Relaxed structures from a DFT study of B on Si's site at the C core of the basal 90° Shockley partial in SiC (P63mc)

They can include metastable forms and reference structures, such as a clean host or a free molecule. Learned potentials proposed many of the starting structures, and made any amorphous part.

The defect in the dipole's cell (BC448Si447, charge -1), relaxed in r2SCAN:
896
Lattice="19.5527 -20.1928 -1.5565 17.7566 20.1928 1.5522 0 0 12.3107" pbc="T T T"
C 8.899 -5.496 -0.066
C 10.719 -3.019 -0.115
C 17.58 -17.965 -0.014
Si 19.372 -17.342 -0.009
C 19.455 -15.449 -0.01
Si 15.939 -14.794 -0.011
Si 21.244 -14.824 -0.012
C 15.969 -12.904 -0.011
C 21.283 -12.92 -0.013
Si 14.205 -12.272 -0.012
Si 19.511 -12.286 -0.012
Si 24.853 -12.311 -0.02
C 14.203 -10.401 -0.013
C 19.519 -10.395 -0.011
C 24.865 -10.398 -0.014
Si 12.428 -9.785 -0.014
Si 17.739 -9.762 -0.011
Si 23.083 -9.755 -0.012
Si 28.433 -9.763 -0.016
C 12.41 -7.916 -0.019
C 17.718 -7.871 -0.01
C 23.074 -7.844 -0.009
C 28.442 -7.832 -0.009
Si 8.89 -7.341 -0.037
Si 14.163 -7.269 -0.016
Si 19.485 -7.239 -0.009
Si 24.856 -7.198 -0.008
Si 30.235 -7.207 -0.017
C 14.119 -5.395 -0.015
C 19.433 -5.35 -0.008
C 24.828 -5.286 -0.003
C 30.261 -5.289 -0.021
Si 5.416 -4.81 -0.022
Si 10.658 -4.846 -0.044
Si 15.86 -4.742 -0.01
Si 21.196 -4.705 -0.009
Si 32.083 -4.69 -0.011
Si 26.617 -4.618 0.031
C 5.496 -2.925 -0.019
C 15.75 -2.855 -0.008
C 21.081 -2.81 -0.011
C 32.165 -2.784 -0.016
Si 13.94 -2.257 -0.027
Si 3.799 -2.238 0.011
Si 19.257 -2.198 -0.007
Si 24.638 -2.116 0.012
Si 30.376 -2.108 -0.029
C 13.786 -0.366 0.027
C 19.053 -0.312 -0.003
C 36.013 -0.304 -0.006
Si 11.982 0.184 0.043
C 26.563 -2.684 0.092
C 4.059 -0.345 0.07
Si 5.942 0.241 0.122
Si 27.168 0.537 0.372
Si 9.417 0.186 1.183
C 8.096 -3.025 1.347
Si 25.077 0.534 1.404
C 8.967 2.089 1.409
C 20.232 -17.98 1.533
C 22.12 -15.466 1.529
C 16.806 -15.432 1.527
Si 23.921 -14.852 1.521
Si 18.584 -14.807 1.527
C 13.325 -12.882 1.528
C 18.622 -12.911 1.527
C 23.953 -12.939 1.521
Si 16.855 -12.278 1.526
Si 22.178 -12.295 1.525
C 11.548 -10.41 1.526
C 16.858 -10.396 1.527
C 22.19 -10.394 1.527
C 27.54 -10.409 1.522
Si 9.773 -9.802 1.523
Si 15.081 -9.77 1.526
Si 20.406 -9.76 1.528
Si 25.76 -9.755 1.525
C 9.765 -7.94 1.51
C 15.059 -7.888 1.523
C 20.389 -7.861 1.529
C 25.761 -7.832 1.529
Si 11.527 -7.311 1.521
Si 16.818 -7.251 1.527
Si 22.164 -7.225 1.529
Si 27.548 -7.189 1.534
C 6.263 -5.453 1.514
C 11.505 -5.453 1.521
C 16.766 -5.368 1.529
C 22.116 -5.33 1.531
C 27.556 -5.268 1.547
Si 8.041 -4.87 1.451
Si 13.237 -4.777 1.526
Si 18.518 -4.724 1.53
Si 23.889 -4.676 1.534
Si 29.385 -4.657 1.533
C 2.894 -2.87 1.541
C 13.168 -2.893 1.541
C 18.402 -2.832 1.531
C 23.773 -2.781 1.536
C 29.455 -2.759 1.533
Si 6.395 -2.36 1.518
Si 11.393 -2.32 1.478
Si 16.591 -2.217 1.533
Si 21.933 -2.175 1.533
Si 33.12 -2.174 1.527
C 21.691 -0.292 1.53
C 33.362 -0.281 1.501
Si 19.889 0.328 1.54
Si 35.164 0.336 1.524
Si 29.926 0.394 1.524
C 14.38 2.176 1.549
C 19.724 2.221 1.542
Si 10.753 2.742 1.508
Si 5.185 2.795 1.543
Si 16.149 2.818 1.545
Si 21.466 2.865 1.54
Si 31.858 2.894 1.544
C 5.249 4.697 1.535
C 10.688 4.653 1.528
C 16.066 4.711 1.542
C 21.396 4.75 1.545
C 31.921 4.78 1.543
Si 7.058 5.305 1.507
Si 12.468 5.309 1.538
Si 17.836 5.353 1.542
Si 28.426 5.459 1.548
C 7.077 7.229 1.526
C 12.443 7.224 1.54
C 17.798 7.25 1.543
C 23.119 7.283 1.547
C 28.426 7.322 1.543
Si 10.655 7.85 1.537
Si 16.012 7.867 1.542
Si 21.342 7.888 1.544
Si 26.651 7.918 1.548
C 10.658 9.771 1.541
C 16.007 9.764 1.543
C 21.33 9.766 1.542
C 26.644 9.777 1.538
Si 14.23 10.4 1.543
Si 19.56 10.396 1.543
Si 24.87 10.388 1.54
C 14.253 12.308 1.546
C 19.574 12.287 1.544
C 24.87 12.254 1.535
Si 16.043 12.929 1.546
Si 21.351 12.9 1.542
C 16.098 14.824 1.549
C 21.393 14.782 1.543
Si 17.896 15.45 1.549
Si 27.661 -2.093 1.608
C 11.159 -0.427 1.589
C 1.348 -0.317 1.551
C 16.389 -0.331 1.558
Si 3.158 0.302 1.567
Si 14.563 0.28 1.579
C 3.354 2.194 1.55
C 30.083 2.288 1.558
C 24.91 2.386 1.552
Si 26.662 2.992 1.602
C 26.665 4.846 1.574
Si 23.146 5.404 1.551
C 18.008 17.346 1.555
Si 16.26 17.994 1.552
C 28.156 -0.24 1.738
C 6.751 -0.522 1.756
C 8.283 -0.526 2.467
Si 8.819 -2.359 2.897
Si 8.885 -7.335 3.044
C 8.88 -5.478 3.019
Si 10.62 -4.825 3.043
C 10.582 -2.935 3.04
Si 24.679 -2.12 3.045
C 24.409 -0.237 3.001
C 30.821 -0.249 3.015
Si 22.55 0.36 3.049
Si 7.946 2.712 2.967
C 7.955 4.639 3.024
C 17.575 -17.964 3.066
Si 19.368 -17.341 3.069
C 19.452 -15.448 3.067
Si 15.949 -14.78 3.067
Si 21.242 -14.822 3.066
C 15.976 -12.896 3.067
C 21.281 -12.92 3.064
Si 14.207 -12.273 3.068
Si 19.51 -12.286 3.066
Si 24.855 -12.313 3.058
C 14.205 -10.401 3.066
C 19.518 -10.395 3.067
C 24.866 -10.399 3.063
Si 12.43 -9.788 3.063
Si 17.738 -9.763 3.067
Si 23.083 -9.756 3.066
Si 28.433 -9.762 3.064
C 12.415 -7.921 3.057
C 17.716 -7.872 3.067
C 23.075 -7.845 3.068
C 28.442 -7.831 3.074
Si 14.169 -7.277 3.062
Si 19.484 -7.239 3.068
Si 24.857 -7.2 3.068
Si 30.235 -7.207 3.075
C 14.129 -5.404 3.063
C 19.43 -5.351 3.07
C 24.83 -5.289 3.069
C 30.263 -5.289 3.084
Si 5.418 -4.816 3.063
Si 15.868 -4.743 3.07
Si 21.194 -4.707 3.07
Si 32.089 -4.698 3.074
Si 26.62 -4.621 3.076
C 5.508 -2.939 3.069
C 15.766 -2.852 3.077
C 21.074 -2.815 3.07
C 32.184 -2.803 3.079
C 26.571 -2.688 3.079
Si 3.797 -2.248 3.078
Si 13.971 -2.248 3.081
Si 19.253 -2.199 3.072
Si 30.414 -2.112 3.07
C 13.699 -0.366 3.14
C 3.977 -0.35 3.109
C 19.043 -0.315 3.072
C 36.003 -0.302 3.075
Si 5.773 0.237 3.145
Si 0.508 0.321 3.093
Si 17.241 0.309 3.084
Si 32.565 0.361 3.052
C 6.07 2.13 3.066
C 11.662 2.116 3.083
C 17.068 2.204 3.081
C 22.353 2.247 3.081
C 32.711 2.255 3.077
C 27.527 2.377 3.149
Si 2.49 2.83 3.092
Si 13.45 2.777 3.088
Si 18.821 2.842 3.079
Si 24.069 2.93 3.101
Si 34.486 2.871 3.076
Si 29.277 3 3.093
C 13.376 4.679 3.08
C 18.74 4.73 3.08
C 24.03 4.801 3.101
C 29.3 4.851 3.083
Si 9.76 5.272 3.063
Si 15.155 5.332 3.082
Si 20.499 5.373 3.082
Si 25.782 5.446 3.107
Si 31.07 5.438 3.082
C 9.758 7.206 3.074
C 15.122 7.237 3.082
C 20.463 7.262 3.082
C 25.77 7.311 3.091
Si 7.979 7.86 3.069
Si 13.332 7.857 3.081
Si 18.683 7.878 3.081
Si 23.994 7.906 3.086
Si 29.31 7.922 3.082
C 13.332 9.766 3.083
C 18.673 9.765 3.082
C 23.985 9.771 3.079
Si 11.553 10.417 3.081
Si 16.9 10.398 3.082
Si 22.214 10.392 3.081
C 11.569 12.343 3.085
C 16.921 12.297 3.084
C 22.22 12.272 3.08
Si 13.368 12.95 3.084
Si 18.703 12.918 3.084
Si 23.996 12.873 3.072
C 18.757 14.808 3.087
C 13.414 14.851 3.085
Si 20.545 15.428 3.084
Si 15.225 15.467 3.087
C 15.331 17.365 3.089
Si 18.918 17.979 3.095
Si 11.819 0.211 3.181
Si 27.876 0.564 3.444
Si 8.347 0.209 4.289
C 8.067 -3.005 4.496
Si 29.97 0.54 4.473
C 8.797 2.08 4.501
C 20.231 -17.978 4.607
Si 22.04 -17.36 4.61
C 22.119 -15.464 4.603
C 16.804 -15.434 4.606
Si 23.92 -14.85 4.596
Si 18.583 -14.808 4.607
C 13.322 -12.888 4.607
C 18.622 -12.912 4.606
C 23.953 -12.938 4.596
Si 16.855 -12.278 4.607
Si 22.178 -12.295 4.602
C 11.55 -10.408 4.603
C 16.858 -10.396 4.607
C 22.189 -10.394 4.604
C 27.539 -10.41 4.599
Si 9.773 -9.804 4.599
Si 15.081 -9.77 4.605
Si 20.407 -9.759 4.605
Si 25.76 -9.755 4.603
C 9.765 -7.943 4.584
C 15.059 -7.888 4.604
C 20.39 -7.859 4.607
C 25.76 -7.83 4.608
Si 11.527 -7.315 4.59
Si 16.819 -7.252 4.607
Si 22.166 -7.222 4.607
Si 27.544 -7.179 4.613
C 6.262 -5.461 4.597
C 11.505 -5.454 4.582
C 16.768 -5.369 4.609
C 22.122 -5.324 4.608
C 27.534 -5.244 4.625
Si 8.028 -4.865 4.556
Si 13.245 -4.794 4.604
Si 18.52 -4.724 4.61
Si 23.9 -4.669 4.607
Si 29.339 -4.605 4.609
C 2.9 -2.865 4.621
C 13.182 -2.916 4.613
C 18.407 -2.833 4.613
C 23.806 -2.766 4.599
C 29.338 -2.631 4.605
Si 11.414 -2.367 4.626
Si 6.388 -2.299 4.608
Si 16.603 -2.217 4.617
Si 21.943 -2.173 4.603
Si 33.131 -2.175 4.609
C 1.363 -0.317 4.641
C 16.404 -0.331 4.624
C 21.691 -0.293 4.58
C 33.363 -0.282 4.607
Si 14.591 0.284 4.64
Si 19.887 0.327 4.602
Si 35.162 0.337 4.617
Si 25.117 0.387 4.6
C 3.369 2.188 4.634
C 14.397 2.18 4.622
C 19.718 2.22 4.617
C 24.957 2.285 4.633
C 30.141 2.39 4.622
Si 10.685 2.678 4.598
Si 5.206 2.78 4.627
Si 16.158 2.821 4.621
Si 21.46 2.865 4.617
Si 31.892 2.937 4.618
C 10.655 4.617 4.609
C 5.256 4.687 4.615
C 16.071 4.713 4.619
C 21.393 4.751 4.621
C 26.662 4.833 4.649
C 31.94 4.809 4.619
Si 7.066 5.291 4.587
Si 12.452 5.291 4.616
Si 17.839 5.355 4.62
Si 23.14 5.417 4.627
Si 28.426 5.449 4.631
C 7.08 7.221 4.604
C 12.436 7.214 4.617
C 17.8 7.251 4.621
C 23.115 7.291 4.624
C 28.426 7.316 4.624
Si 10.652 7.851 4.614
Si 16.014 7.868 4.62
Si 21.34 7.891 4.622
Si 26.652 7.917 4.626
C 10.658 9.771 4.618
C 16.008 9.765 4.621
C 21.329 9.768 4.62
C 26.644 9.776 4.616
Si 14.23 10.403 4.621
Si 19.559 10.397 4.621
Si 24.87 10.388 4.617
C 14.253 12.311 4.623
C 19.574 12.287 4.622
C 24.868 12.256 4.612
Si 16.043 12.93 4.623
Si 21.351 12.9 4.62
C 16.098 14.825 4.625
C 21.394 14.78 4.621
Si 17.896 15.451 4.626
C 18.008 17.349 4.633
Si 16.258 17.994 4.63
Si 27.378 -2.064 4.674
C 6.598 -0.402 4.687
Si 3.186 0.296 4.667
Si 26.668 2.973 4.676
C 11.027 -0.536 4.834
C 26.893 -0.233 4.799
C 9.486 -0.555 5.513
Si 8.984 -2.387 5.976
C 17.58 -17.965 6.141
Si 19.372 -17.342 6.146
C 19.455 -15.448 6.145
Si 15.938 -14.793 6.144
Si 21.244 -14.824 6.144
C 15.969 -12.903 6.144
C 21.283 -12.92 6.142
Si 14.204 -12.271 6.144
Si 19.511 -12.286 6.143
Si 24.853 -12.311 6.135
C 14.203 -10.399 6.144
C 19.519 -10.394 6.144
C 24.865 -10.398 6.141
Si 12.427 -9.784 6.143
Si 17.739 -9.762 6.145
Si 23.082 -9.755 6.143
Si 28.433 -9.763 6.139
C 12.408 -7.911 6.139
C 17.717 -7.87 6.146
C 23.074 -7.844 6.146
C 28.442 -7.832 6.146
Si 8.885 -7.348 6.122
Si 14.167 -7.276 6.145
Si 19.485 -7.238 6.147
Si 24.856 -7.198 6.147
Si 30.235 -7.207 6.138
C 8.892 -5.502 6.094
C 14.126 -5.402 6.148
C 19.432 -5.349 6.149
C 30.261 -5.289 6.135
Si 10.647 -4.88 6.143
Si 5.418 -4.81 6.136
Si 21.196 -4.705 6.147
Si 32.083 -4.69 6.144
C 5.503 -2.924 6.141
C 21.081 -2.81 6.145
C 32.165 -2.784 6.139
Si 30.376 -2.108 6.127
C 24.232 -0.261 6.104
C 36.014 -0.304 6.15
C 30.643 -0.216 6.079
Si 22.487 0.35 6.129
Si 32.498 0.371 6.125
C 11.689 2.117 6.141
Si 7.957 2.718 6.09
C 7.958 4.644 6.125
Si 9.761 5.277 6.145
Si 7.979 7.86 6.146
C 24.828 -5.286 6.152
Si 15.868 -4.745 6.151
Si 26.617 -4.619 6.186
C 10.659 -3.053 6.159
C 15.769 -2.856 6.157
C 26.563 -2.684 6.247
Si 13.979 -2.254 6.164
Si 3.802 -2.238 6.168
Si 19.256 -2.198 6.152
Si 24.638 -2.116 6.167
C 13.785 -0.366 6.182
C 4.06 -0.345 6.226
C 19.053 -0.312 6.153
Si 11.99 0.219 6.23
Si 0.504 0.322 6.167
Si 17.235 0.308 6.167
C 6.101 2.14 6.183
C 17.066 2.203 6.163
C 22.345 2.246 6.152
C 32.699 2.257 6.155
C 27.514 2.354 6.227
Si 13.463 2.789 6.154
Si 18.821 2.839 6.159
Si 24.064 2.934 6.155
Si 29.268 2.947 6.176
Si 34.482 2.868 6.158
C 13.381 4.686 6.155
C 18.74 4.728 6.159
C 24.027 4.803 6.159
C 29.293 4.82 6.169
Si 15.158 5.335 6.157
Si 20.499 5.372 6.161
Si 25.782 5.444 6.181
Si 31.063 5.427 6.16
C 9.759 7.208 6.152
C 15.124 7.239 6.158
C 20.463 7.262 6.161
C 25.769 7.31 6.167
Si 13.334 7.856 6.156
Si 18.683 7.877 6.16
Si 23.994 7.905 6.163
Si 29.31 7.924 6.16
C 13.334 9.764 6.158
C 18.673 9.765 6.16
C 23.985 9.77 6.157
Si 11.556 10.412 6.158
Si 16.9 10.398 6.16
Si 22.213 10.392 6.158
C 11.575 12.331 6.163
C 16.921 12.298 6.162
C 22.219 12.271 6.158
Si 13.371 12.947 6.164
Si 18.703 12.919 6.162
Si 23.995 12.869 6.153
C 13.419 14.847 6.167
C 18.758 14.809 6.164
Si 20.547 15.431 6.163
Si 15.228 15.465 6.166
C 15.337 17.364 6.169
Si 18.921 17.98 6.175
Si 5.941 0.24 6.28
Si 27.168 0.537 6.527
Si 9.414 0.197 7.361
C 8.094 -3.022 7.532
Si 8.042 -4.87 7.619
Si 25.077 0.534 7.559
C 8.967 2.093 7.567
C 20.232 -17.98 7.688
C 22.12 -15.466 7.684
C 16.806 -15.432 7.682
Si 23.921 -14.852 7.676
Si 18.584 -14.807 7.682
C 13.325 -12.882 7.683
C 18.622 -12.911 7.682
C 23.953 -12.939 7.676
Si 16.855 -12.278 7.682
Si 22.178 -12.295 7.68
C 11.548 -10.41 7.682
C 16.858 -10.396 7.682
C 22.189 -10.394 7.682
C 27.539 -10.409 7.677
Si 9.773 -9.802 7.68
Si 15.081 -9.77 7.684
Si 20.406 -9.76 7.683
Si 25.76 -9.755 7.68
C 9.765 -7.94 7.667
C 15.059 -7.888 7.684
C 20.389 -7.861 7.685
C 25.761 -7.832 7.685
Si 11.527 -7.311 7.686
Si 16.818 -7.251 7.686
Si 22.164 -7.225 7.685
Si 27.548 -7.189 7.69
C 6.263 -5.453 7.672
C 11.505 -5.454 7.694
C 16.766 -5.368 7.69
C 22.116 -5.33 7.687
C 27.556 -5.268 7.702
Si 13.236 -4.777 7.689
Si 18.518 -4.724 7.689
Si 23.889 -4.676 7.689
Si 29.385 -4.657 7.688
C 2.894 -2.87 7.697
C 13.166 -2.893 7.698
C 18.402 -2.832 7.693
C 23.773 -2.781 7.691
C 29.455 -2.759 7.689
Si 6.393 -2.358 7.689
Si 11.39 -2.318 7.731
Si 16.59 -2.218 7.706
Si 21.933 -2.175 7.689
Si 33.12 -2.174 7.682
C 11.158 -0.424 7.749
C 1.348 -0.317 7.706
C 16.389 -0.331 7.714
C 21.691 -0.292 7.686
C 33.362 -0.281 7.656
Si 3.159 0.301 7.723
Si 14.563 0.279 7.743
Si 19.889 0.328 7.696
Si 35.164 0.336 7.679
Si 29.926 0.394 7.679
C 3.354 2.194 7.706
C 14.38 2.176 7.705
C 19.724 2.221 7.697
C 30.083 2.288 7.714
C 24.91 2.386 7.707
Si 10.755 2.743 7.676
Si 5.185 2.795 7.699
Si 16.148 2.818 7.701
Si 21.466 2.865 7.695
Si 31.858 2.895 7.699
C 5.249 4.697 7.69
C 10.688 4.654 7.687
C 16.066 4.711 7.697
C 21.396 4.75 7.7
C 26.665 4.846 7.729
C 31.921 4.78 7.698
Si 7.058 5.305 7.663
Si 12.468 5.309 7.695
Si 17.836 5.353 7.698
Si 23.146 5.404 7.707
Si 28.426 5.459 7.703
C 7.077 7.229 7.681
C 12.443 7.224 7.696
C 17.798 7.25 7.698
C 23.119 7.283 7.703
C 28.426 7.323 7.698
Si 10.655 7.851 7.693
Si 16.012 7.867 7.698
Si 21.342 7.888 7.7
Si 26.651 7.918 7.704
C 10.658 9.771 7.697
C 16.007 9.764 7.699
C 21.33 9.766 7.698
C 26.644 9.777 7.694
Si 14.23 10.4 7.699
Si 19.56 10.397 7.699
Si 24.869 10.386 7.695
C 14.253 12.308 7.702
C 19.575 12.287 7.7
C 24.867 12.252 7.69
Si 16.043 12.929 7.702
Si 21.352 12.901 7.698
C 16.099 14.824 7.704
C 21.395 14.782 7.699
Si 17.897 15.45 7.704
C 18.009 17.346 7.71
Si 16.261 17.994 7.707
Si 27.661 -2.093 7.763
Si 26.662 2.992 7.758
C 6.754 -0.522 7.915
C 28.156 -0.24 7.893
C 8.284 -0.527 8.63
Si 8.856 -2.357 9.085
Si 7.945 2.712 9.127
C 17.575 -17.964 9.221
Si 19.368 -17.341 9.224
C 19.452 -15.448 9.222
Si 15.949 -14.78 9.222
Si 21.242 -14.822 9.221
C 15.976 -12.896 9.222
C 21.281 -12.92 9.219
Si 14.207 -12.274 9.224
Si 19.51 -12.286 9.221
Si 24.855 -12.313 9.213
C 14.205 -10.403 9.222
C 19.518 -10.395 9.222
C 24.866 -10.399 9.219
Si 12.431 -9.79 9.22
Si 17.738 -9.764 9.222
Si 23.083 -9.756 9.221
Si 28.433 -9.762 9.219
C 12.416 -7.927 9.215
C 17.717 -7.873 9.223
C 23.075 -7.845 9.223
C 28.442 -7.831 9.229
Si 8.889 -7.328 9.202
Si 14.165 -7.27 9.223
Si 19.484 -7.24 9.224
Si 24.857 -7.2 9.224
Si 30.235 -7.207 9.231
C 8.887 -5.472 9.178
C 14.122 -5.396 9.227
C 19.431 -5.351 9.227
C 24.83 -5.289 9.225
C 30.263 -5.289 9.239
Si 5.417 -4.815 9.221
Si 10.628 -4.784 9.231
Si 15.859 -4.74 9.23
Si 21.194 -4.707 9.226
Si 32.09 -4.698 9.23
Si 26.62 -4.621 9.231
C 5.501 -2.938 9.229
C 15.745 -2.851 9.243
C 21.075 -2.815 9.226
C 32.184 -2.803 9.234
C 26.571 -2.688 9.234
Si 3.794 -2.248 9.236
Si 19.254 -2.199 9.231
Si 24.68 -2.12 9.2
Si 30.414 -2.112 9.225
C 19.044 -0.314 9.228
C 36.003 -0.302 9.23
C 24.409 -0.237 9.156
C 30.821 -0.249 9.17
Si 0.508 0.321 9.248
Si 17.241 0.309 9.242
Si 22.551 0.36 9.205
Si 32.565 0.361 9.207
C 6.069 2.132 9.222
C 11.657 2.098 9.247
C 17.069 2.204 9.237
C 22.353 2.247 9.237
C 32.711 2.255 9.232
Si 2.49 2.83 9.248
Si 13.444 2.767 9.246
Si 18.821 2.842 9.234
Si 34.486 2.871 9.232
Si 29.277 2.999 9.248
C 7.954 4.64 9.181
C 13.374 4.674 9.235
C 18.74 4.73 9.236
C 29.3 4.851 9.238
Si 9.76 5.273 9.22
Si 15.153 5.329 9.237
Si 20.499 5.373 9.238
Si 31.07 5.438 9.237
C 9.758 7.206 9.23
C 15.121 7.236 9.237
C 20.463 7.262 9.238
C 25.77 7.311 9.246
Si 7.978 7.861 9.224
Si 13.332 7.857 9.237
Si 18.683 7.877 9.237
Si 23.994 7.906 9.241
Si 29.31 7.922 9.238
C 13.332 9.766 9.238
C 18.673 9.765 9.237
C 23.985 9.771 9.235
Si 11.554 10.417 9.236
Si 16.9 10.398 9.238
Si 22.214 10.393 9.236
C 11.569 12.343 9.24
C 16.921 12.297 9.24
C 22.22 12.272 9.236
Si 13.368 12.95 9.239
Si 18.703 12.918 9.239
Si 23.996 12.873 9.23
C 18.757 14.808 9.242
C 13.414 14.851 9.241
Si 20.545 15.428 9.24
Si 15.225 15.467 9.242
C 15.331 17.365 9.244
Si 18.918 17.979 9.25
C 10.627 -2.896 9.315
Si 13.927 -2.25 9.272
C 13.699 -0.365 9.293
C 3.978 -0.349 9.266
Si 5.777 0.239 9.304
C 27.527 2.377 9.304
Si 24.069 2.93 9.257
C 24.03 4.801 9.256
Si 25.782 5.446 9.263
Si 11.811 0.165 9.372
Si 27.876 0.564 9.599
Si 8.361 0.202 10.449
C 8.058 -3.008 10.65
Si 29.97 0.54 10.628
C 9.766 -7.946 10.739
Si 11.527 -7.316 10.744
C 11.506 -5.471 10.736
Si 8.027 -4.862 10.711
C 21.691 -0.293 10.735
C 8.796 2.079 10.658
Si 7.065 5.291 10.742
C 20.231 -17.978 10.762
Si 22.039 -17.36 10.765
C 22.119 -15.464 10.758
C 16.804 -15.434 10.761
Si 23.92 -14.85 10.751
Si 18.583 -14.809 10.762
C 13.322 -12.889 10.762
C 18.622 -12.912 10.761
C 23.953 -12.938 10.752
Si 16.855 -12.278 10.762
Si 22.178 -12.295 10.757
C 11.549 -10.41 10.759
C 16.857 -10.396 10.762
C 22.19 -10.394 10.76
C 27.538 -10.41 10.755
Si 9.773 -9.804 10.754
Si 15.081 -9.769 10.76
Si 20.407 -9.759 10.761
Si 25.76 -9.754 10.758
C 15.059 -7.887 10.76
C 20.391 -7.859 10.762
C 25.76 -7.83 10.763
Si 16.818 -7.251 10.762
Si 22.167 -7.222 10.762
Si 27.544 -7.179 10.768
C 6.26 -5.461 10.753
C 16.766 -5.37 10.765
C 22.123 -5.325 10.764
C 27.534 -5.244 10.781
Si 13.213 -4.75 10.76
Si 18.517 -4.724 10.765
Si 23.9 -4.669 10.762
Si 29.339 -4.605 10.764
C 2.896 -2.865 10.777
C 13.05 -2.874 10.772
C 18.403 -2.833 10.768
C 23.807 -2.766 10.754
C 29.338 -2.631 10.761
B 11.413 -2.36 10.803
Si 6.39 -2.298 10.765
Si 16.595 -2.218 10.772
Si 21.944 -2.173 10.758
Si 33.131 -2.175 10.764
Si 27.378 -2.064 10.829
C 6.604 -0.402 10.844
C 1.363 -0.317 10.796
C 16.404 -0.33 10.779
C 33.362 -0.282 10.762
Si 3.186 0.297 10.822
Si 14.588 0.28 10.795
Si 19.888 0.327 10.757
Si 35.162 0.337 10.772
Si 25.117 0.387 10.755
C 3.368 2.189 10.789
C 14.397 2.177 10.778
C 19.719 2.22 10.772
C 24.957 2.285 10.788
C 30.141 2.39 10.777
Si 10.683 2.672 10.751
Si 5.205 2.78 10.782
Si 16.156 2.82 10.776
Si 21.46 2.865 10.773
Si 31.892 2.937 10.773
Si 26.668 2.973 10.831
C 10.654 4.615 10.765
C 5.256 4.687 10.77
C 16.071 4.712 10.775
C 21.393 4.751 10.776
C 26.662 4.833 10.805
C 31.94 4.809 10.774
Si 12.45 5.288 10.771
Si 17.838 5.355 10.775
Si 23.14 5.417 10.783
Si 28.425 5.449 10.787
C 7.08 7.222 10.759
C 12.435 7.213 10.773
C 17.799 7.251 10.776
C 23.115 7.291 10.78
C 28.426 7.316 10.779
Si 10.652 7.851 10.769
Si 16.013 7.867 10.775
Si 21.34 7.891 10.777
Si 26.652 7.916 10.782
C 10.658 9.772 10.774
C 16.008 9.764 10.776
C 21.329 9.768 10.775
C 26.644 9.774 10.771
Si 14.23 10.402 10.776
Si 19.559 10.397 10.776
Si 24.871 10.389 10.773
C 14.252 12.311 10.778
C 19.573 12.287 10.777
C 24.871 12.258 10.767
Si 16.043 12.93 10.778
Si 21.35 12.9 10.776
C 16.098 14.825 10.781
C 21.392 14.78 10.777
Si 17.896 15.451 10.781
C 18.007 17.349 10.787
Si 16.257 17.994 10.785
C 11.059 -0.666 10.985
C 26.893 -0.233 10.954
C 9.513 -0.572 11.65
Si 9.029 -2.393 12.091
C 30.643 -0.216 12.235
Si 7.957 2.717 12.244
C 24.232 -0.261 12.259
Si 0.503 0.322 12.322
Si 17.235 0.309 12.32
Si 22.487 0.35 12.285
Si 32.498 0.371 12.28
C 6.099 2.141 12.338
C 11.683 2.099 12.287
C 17.066 2.203 12.318
C 22.345 2.246 12.307
C 32.699 2.256 12.311
Si 13.457 2.779 12.305
Si 18.821 2.839 12.314
Si 24.064 2.934 12.31
Si 29.268 2.947 12.331
Si 34.482 2.868 12.313
C 7.958 4.644 12.28
C 13.379 4.68 12.31
C 18.74 4.729 12.315
C 24.027 4.803 12.314
C 29.293 4.82 12.324
Si 9.76 5.277 12.298
Si 15.156 5.332 12.311
Si 20.499 5.372 12.316
Si 25.782 5.443 12.336
Si 31.063 5.426 12.315
C 9.759 7.209 12.307
C 15.123 7.237 12.313
C 20.463 7.262 12.316
C 25.769 7.31 12.323
Si 7.978 7.86 12.301
Si 13.333 7.855 12.31
Si 18.683 7.877 12.315
Si 23.995 7.905 12.318
Si 29.31 7.923 12.315
C 13.334 9.763 12.313
C 18.673 9.765 12.315
C 23.985 9.771 12.312
Si 11.556 10.412 12.314
Si 16.899 10.398 12.315
Si 22.213 10.392 12.314
C 11.575 12.331 12.318
C 16.92 12.297 12.317
C 22.22 12.27 12.313
Si 13.37 12.947 12.319
Si 18.703 12.919 12.317
Si 23.996 12.869 12.308
C 13.419 14.847 12.323
C 18.757 14.809 12.319
Si 20.545 15.431 12.318
Si 15.228 15.465 12.321
C 15.337 17.364 12.324
Si 18.919 17.98 12.33
C 27.514 2.353 12.383
